Relaxed point defects in WBaO4 (I41/a)

Each is one defect in a periodic cell, named by the atoms that it adds and removes. Nearby atoms may have rearranged, and its site needn't be the most stable one. Unless it was free, the lattice is the bulk crystal's, which may come from another functional.

One O vacancy (Ba10O39W10), relaxed in r2SCAN:
59
Lattice="8.4672 2.8224 -6.3415 -2.8224 8.4672 -6.3415 -2.8224 8.4672 6.3415" pbc="T T T"
O 5.095 11.209 -10.264
O 6.35 8.315 -10.063
O 3.494 8.356 -8.893
O 2.126 11.423 -8.916
O 3.463 14.056 -8.839
Ba -0.028 9.899 -7.921
Ba 5.631 9.868 -7.918
W 2.792 12.717 -7.88
O 4.089 6.35 -6.904
O 1.474 7.766 -6.902
O 4.114 12.001 -6.918
O 1.476 13.382 -6.877
O 7.214 4.934 -5.855
O 4.092 9.146 -5.758
O 4.106 14.811 -5.75
O 1.483 10.554 -5.746
O 1.515 16.228 -5.729
Ba 5.648 7.025 -4.757
W 2.798 9.856 -4.756
W 2.807 4.242 -4.744
Ba -0.046 7.055 -4.707
W -2.903 9.912 -4.702
Ba -0.026 12.694 -4.728
W 2.811 15.506 -4.739
O 3.516 11.157 -3.773
O 2.102 14.201 -3.754
O 3.514 5.537 -3.743
O 2.106 8.559 -3.747
O -2.025 11.123 -3.74
O 0.692 5.542 -2.589
O 4.967 8.55 -2.592
O 0.72 11.156 -2.564
O -0.731 14.229 -2.553
O -0.69 8.544 -2.528
W -0.004 4.238 -1.588
Ba 2.816 7.059 -1.566
W -0.006 9.874 -1.558
W 5.611 9.876 -1.588
Ba -2.836 12.697 -1.572
Ba 2.809 12.695 -1.593
W -0.036 15.529 -1.55
O 1.323 3.553 -0.614
O -1.295 4.947 -0.58
O 4.258 10.533 -0.639
O -1.311 10.592 -0.573
O 1.284 9.175 -0.546
O -4.377 14.88 -0.545
O 1.295 6.368 0.61
O -1.322 7.754 0.612
O 1.287 12.014 0.598
O -1.328 13.414 0.614
W -0.014 7.058 1.605
Ba -2.832 9.878 1.593
Ba 2.81 9.872 1.596
O -0.708 5.744 2.593
O 0.672 8.362 2.612
O -0.704 11.397 2.594
O -2.152 8.379 3.787
O -3.529 11.406 3.755
